Relaxed surfaces of CaSeO4 (Pbcn)

Miller indices refer to the conventional cell with roughly a = 5.2 Å, b = 12.2 Å, c = 4.7 Å. A slab's termination, or an adsorbate's site, needn't be the most stable one. Unless it was free, the lattice is the bulk crystal's, which may come from another functional.

A (001) slab (12 Ca, 48 O and 12 Se atoms), relaxed in r2SCAN with the first 24 atoms held:
72
Lattice="5.2508 0 0 0 12.1973 0 0 0 28.473" pbc="T T F"
O 1.626 0.543 12.198
O 0.999 6.641 12.198
O 1.098 4.069 12.483
O 1.527 10.168 12.483
Ca 0 2.027 13.065
Se 0 5.222 13.065
Ca 2.625 8.126 13.065
Se 2.625 11.321 13.065
O 4.152 4.069 13.647
O 3.724 10.168 13.647
O 3.624 0.543 13.932
O 4.252 6.641 13.932
O 0.999 5.556 14.541
O 1.626 11.655 14.541
O 1.527 2.029 14.826
O 1.098 8.128 14.826
Se 2.625 0.876 15.408
Ca 2.625 4.071 15.408
Se 0 6.975 15.408
Ca 0 10.17 15.408
O 3.724 2.029 15.99
O 4.152 8.128 15.99
O 4.252 5.556 16.275
O 3.624 11.655 16.275
O 0.371 5.642 6.995
O 2.255 11.741 6.995
O 0.4 2.971 7.573
O 2.225 9.069 7.573
Se 5.22 4.468 8.065
Se 2.656 10.567 8.065
Ca 0.5 0.762 8.224
Ca 2.125 6.861 8.224
O 3.617 4.447 8.456
O 4.259 10.545 8.456
O 0.89 4.928 9.402
O 1.735 11.027 9.402
O 3.854 0.79 9.498
O 4.022 6.888 9.498
O 1.551 1.787 10.031
O 1.074 7.886 10.031
Ca 2.568 4.143 10.66
Ca 0.057 10.241 10.66
Se 2.845 1.025 10.79
Se 5.031 7.123 10.79
O 3.565 2.29 11.587
O 4.214 5.609 11.596
O 4.312 8.389 11.587
O 3.662 11.708 11.596
O 1.589 0.49 16.877
O 0.939 3.808 16.886
O 1.037 6.588 16.877
O 1.686 9.907 16.886
Se 0.219 5.074 17.683
Se 2.406 11.173 17.683
Ca 5.194 1.956 17.813
Ca 2.682 8.055 17.813
O 4.177 4.312 18.442
O 3.699 10.41 18.442
O 1.229 5.309 18.975
O 1.396 11.408 18.975
O 3.516 1.17 19.071
O 4.361 7.269 19.071
O 0.992 1.652 20.017
O 1.634 7.75 20.017
Ca 3.125 5.336 20.249
Ca 4.751 11.435 20.249
Se 2.595 1.63 20.408
Se 0.03 7.729 20.408
O 3.026 3.128 20.9
O 4.851 9.227 20.9
O 2.996 0.456 21.478
O 4.88 6.555 21.478
